Relaxed surfaces of N8Sc5V2LiMg (P3m1)

Miller indices refer to the conventional cell with roughly a = 3.1 Å, c = 20.7 Å. A slab's termination, or an adsorbate's site, needn't be the most stable one. Unless it was free, the lattice is the bulk crystal's, which may come from another functional.

A (0001) slab (4 Li, 4 Mg, 32 N, 20 Sc and 8 V atoms), relaxed in r2SCAN with the first 32 atoms held:
68
Lattice="5.4134 0 0 0 6.3217 0 0 0 34.009" pbc="T T F"
N 1.743 0 12.885
N 4.45 1.58 12.885
N 1.743 3.161 12.885
N 4.45 4.741 12.885
Sc 5.352 0 14.188
Sc 2.645 1.58 14.188
Sc 5.352 3.161 14.188
Sc 2.645 4.741 14.188
N 3.548 0 15.494
N 0.841 1.58 15.494
N 3.548 3.161 15.494
N 0.841 4.741 15.494
Sc 1.744 0 16.796
Sc 4.451 1.58 16.796
Sc 1.744 3.161 16.796
Sc 4.451 4.741 16.796
N 5.353 0 18.103
N 2.646 1.581 18.103
N 5.353 3.161 18.103
N 2.646 4.742 18.103
Sc 0.847 1.586 19.403
Sc 3.554 3.155 19.403
Sc 0.847 4.747 19.403
Sc 3.554 6.316 19.403
N 4.45 1.583 20.698
N 1.744 3.159 20.698
N 4.45 4.743 20.698
N 1.744 6.319 20.698
V 5.385 0.028 21.843
V 2.678 1.552 21.843
V 5.385 3.189 21.843
V 2.678 4.713 21.843
Li 2.608 1.668 7.187
Li 5.315 3.073 7.187
Li 2.608 4.829 7.187
Li 5.315 6.234 7.187
N 3.517 0.065 8.036
N 0.81 1.516 8.036
N 3.517 3.226 8.036
N 0.81 4.676 8.036
V 1.685 0.164 9.11
V 4.391 1.417 9.11
V 1.685 3.325 9.11
V 4.391 4.577 9.11
N 2.645 1.584 10.291
N 5.352 3.157 10.291
N 2.645 4.745 10.291
N 5.352 6.318 10.291
Sc 0.841 1.601 11.587
Sc 3.548 3.14 11.587
Sc 0.841 4.762 11.587
Sc 3.548 6.301 11.587
N 0.904 1.584 23.008
N 3.61 3.158 23.008
N 0.904 4.745 23.008
N 3.61 6.318 23.008
Sc 4.505 1.585 24.277
Sc 1.798 3.156 24.277
Sc 4.505 4.746 24.277
Sc 1.798 6.317 24.277
N 2.71 1.582 25.611
N 0.004 3.159 25.611
N 2.71 4.743 25.611
N 0.004 6.32 25.611
Mg 3.608 0.002 26.617
Mg 0.901 1.578 26.617
Mg 3.608 3.163 26.617
Mg 0.901 4.739 26.617
